Relaxed surfaces of IrGa3 (Cmcm)

Miller indices refer to the conventional cell with roughly a = 4.2 Å, b = 15.8 Å, c = 4.2 Å. A slab's termination, or an adsorbate's site, needn't be the most stable one. Unless it was free, the lattice is the bulk crystal's, which may come from another functional.

A (010) slab (6 Ga and 2 Ir atoms), relaxed in RPBE:
8
Lattice="4.2232 0 0 0 4.3152 0 0 0 20.4384" pbc="T T F"
Ga 2.112 1.079 7.328
Ga 0 3.236 7.275
Ir 2.112 3.236 8.546
Ga 2.112 1.079 10.215
Ga 0 3.236 10.223
Ir 0 1.079 11.892
Ga 0 3.236 13.11
Ga 2.112 1.079 13.163

A (010) slab with H added as an adsorbate (12 Ga, 1 H and 4 Ir atoms), relaxed in RPBE with the first 10 atoms held:
17
Lattice="4.2232 4.3152 0 -4.2232 4.3152 0 0 0 20.4384" pbc="T T F"
Ga 0 3.236 6.025
Ga 0 7.552 6.025
Ga -2.112 5.394 6.078
Ga 2.112 5.394 6.078
Ir -2.112 3.236 7.296
Ir 2.112 3.236 7.296
Ga 0 3.236 8.973
Ga -2.112 5.394 8.965
Ga 2.112 5.394 8.965
Ga 0 7.552 8.973
Ir 0.103 1.079 10.673
Ir -0.103 5.394 10.673
Ga 2.112 5.394 11.732
Ga 0 3.236 11.81
Ga 0 7.552 11.81
Ga -2.112 5.394 12.238
H -2.112 5.394 13.822

A (010) slab (12 Ga and 4 Ir atoms), relaxed in RPBE with the first 10 atoms held:
16
Lattice="4.2232 4.3152 0 -4.2232 4.3152 0 0 0 20.4384" pbc="T T F"
Ga 0 3.236 6.025
Ga 0 7.552 6.025
Ga -2.112 5.394 6.078
Ga 2.112 5.394 6.078
Ir -2.112 3.236 7.296
Ir 2.112 3.236 7.296
Ga 0 3.236 8.973
Ga -2.112 5.394 8.965
Ga 2.112 5.394 8.965
Ga 0 7.552 8.973
Ir 0 1.079 10.637
Ir 0 5.394 10.637
Ga 0 3.236 11.855
Ga -2.112 5.394 11.907
Ga 2.112 5.394 11.906
Ga 0 7.552 11.855

A (010) slab with O added as an adsorbate (12 Ga, 4 Ir and 1 O atoms), relaxed in RPBE with the first 10 atoms held:
17
Lattice="4.2232 4.3152 0 -4.2232 4.3152 0 0 0 20.4384" pbc="T T F"
Ga 0 3.236 6.025
Ga 0 7.552 6.025
Ga -2.112 5.394 6.078
Ga 2.112 5.394 6.078
Ir -2.112 3.236 7.296
Ir 2.112 3.236 7.296
Ga 0 3.236 8.973
Ga -2.112 5.394 8.965
Ga 2.112 5.394 8.965
Ga 0 7.552 8.973
Ir 0.038 1.075 10.631
Ir -0.038 5.39 10.631
Ga -0.484 3.26 11.782
Ga -2.112 6.033 11.802
Ga 0.484 7.575 11.782
Ga 2.112 5.207 11.886
O -2.112 2.728 12.753

A (010) slab with O added as an adsorbate (12 Ga, 4 Ir and 1 O atoms), relaxed in RPBE with the first 10 atoms held:
17
Lattice="4.2232 4.3152 0 -4.2232 4.3152 0 0 0 20.4384" pbc="T T F"
Ga 0 3.236 6.025
Ga 0 7.552 6.025
Ga -2.112 5.394 6.078
Ga 2.112 5.394 6.078
Ir -2.112 3.236 7.296
Ir 2.112 3.236 7.296
Ga 0 3.236 8.973
Ga -2.112 5.394 8.965
Ga 2.112 5.394 8.965
Ga 0 7.552 8.973
Ir 0.002 1.079 10.653
Ir 0.002 5.393 10.653
Ga 0.143 3.236 11.812
Ga -0.146 7.552 11.814
Ga 2.113 5.213 11.88
Ga -2.11 5.575 11.88
O 2.128 3.236 12.658

A (010) slab (12 Ga and 4 Ir atoms), relaxed in RPBE with the first 10 atoms held:
16
Lattice="4.2232 4.3152 0 -4.2232 4.3152 0 0 0 20.4384" pbc="T T F"
Ga 0 3.236 6.025
Ga 0 7.552 6.025
Ga -2.112 5.394 6.078
Ga 2.112 5.394 6.078
Ir -2.112 3.236 7.296
Ir 2.112 3.236 7.296
Ga 0 3.236 8.973
Ga -2.112 5.394 8.965
Ga 2.112 5.394 8.965
Ga 0 7.552 8.973
Ir -0.001 1.079 10.603
Ir 0.001 5.394 10.603
Ga -0.756 3.236 11.713
Ga 2.112 4.589 11.742
Ga -2.112 6.195 11.741
Ga 0.756 7.552 11.713
